Relaxed structures from a DFT study of a free-standing 1.18 nm thick (001) film of NbAs (I41md); 8 atomic layers, unlike faces with the top one Nb-terminated, with 8.3 O atoms/nm² adsorbed in an ordered layer on the top face

They can include metastable forms, forms that only their symmetry keeps from distorting, and reference structures, such as a clean host or a free molecule. Many lattices were held, and may come from another functional.

A film (4 As, 4 Nb and 1 O atoms), relaxed in PBEsol:
9
Lattice="3.4692 0 0 0 3.4692 0 0 0 24.8" pbc="T T F"
As 0.014 1.742 7.541
Nb 1.749 0.007 8.494
As 0.014 0.011 10.45
Nb 1.749 1.745 11.397
As 1.746 0.01 13.361
Nb 0.012 1.744 14.284
As 1.747 1.739 16.311
Nb 0.015 0.003 17.305
O 0.028 3.465 19.035

A film (4 As, 4 Nb and 1 O atoms), relaxed in PBEsol:
9
Lattice="3.4692 0 0 0 3.4692 0 0 0 24.8" pbc="T T F"
As 3.448 1.831 7.481
Nb 1.713 0.096 8.445
As 3.449 0.103 10.403
Nb 1.715 1.839 11.368
As 1.722 0.105 13.311
Nb 3.456 1.839 14.263
As 1.722 1.841 16.198
Nb 3.452 0.106 17.411
O 1.72 0.107 18.421

A film (4 As, 4 Nb and 1 O atoms), relaxed in PBEsol:
9
Lattice="3.4692 0 0 0 3.4692 0 0 0 24.8" pbc="T T F"
As 0.111 1.741 7.461
Nb 1.846 0.006 8.424
As 0.111 0.006 10.383
Nb 1.846 1.741 11.344
As 1.846 0.006 13.291
Nb 0.111 1.741 14.261
As 1.846 1.741 16.159
Nb 0.111 0.006 17.335
O 0.111 1.741 18.332

A film (4 As, 4 Nb and 1 O atoms), relaxed in r2SCAN:
9
Lattice="3.4692 0 0 0 3.4692 0 0 0 24.8" pbc="T T F"
As 0.111 1.741 7.34
Nb 1.846 0.006 8.346
As 0.111 0.006 10.328
Nb 1.846 1.741 11.322
As 1.846 0.006 13.296
Nb 0.111 1.741 14.297
As 1.846 1.741 16.212
Nb 0.111 0.006 17.421
O 0.111 1.741 18.428
